Relaxed structures from a DFT study of the gas-phase reaction Hf(CH3)2Cp2 + SiH3NHSiH3 → Hf(N(SiH3)2)(CH3)Cp2 + CH4; second reactant: a molecular model of an imide bridge, surface modeled: silicon nitride

They can include metastable forms and fragments. Learned potentials proposed many of the starting structures.

A free molecule (11 C, 19 H, 1 Hf, 1 N and 2 Si atoms, singlet), relaxed in ωB97X-D3(BJ):
34
pbc="F F F"
Hf -0.275 0.146 0.18
C -1.282 -1.581 1.23
H -0.577 -2.158 1.852
H -2.08 -1.226 1.905
H -1.752 -2.283 0.521
C -2.045 -0.327 -1.575
H -2.251 -1.371 -1.813
C -2.681 0.441 -0.562
H -3.471 0.091 0.101
C -2.096 1.725 -0.557
H -2.366 2.55 0.102
C -1.082 1.751 -1.555
H -0.448 2.6 -1.809
C -1.078 0.488 -2.199
H -0.413 0.184 -3.007
C 1.489 0.367 1.98
H 2.182 -0.466 2.095
C 1.657 1.474 1.111
H 2.516 1.659 0.466
C 0.51 2.297 1.222
H 0.34 3.23 0.686
C -0.37 1.696 2.159
H -1.341 2.081 2.47
C 0.242 0.508 2.632
H -0.181 -0.182 3.359
Si 2.293 -0.267 -1.832
H 3.687 -0.304 -1.301
H 2.315 -0.867 -3.196
H 1.938 1.173 -1.997
N 1.165 -1.019 -0.798
Si 1.312 -2.702 -0.522
H 0.086 -3.456 -0.901
H 2.439 -3.228 -1.349
H 1.618 -3.026 0.9
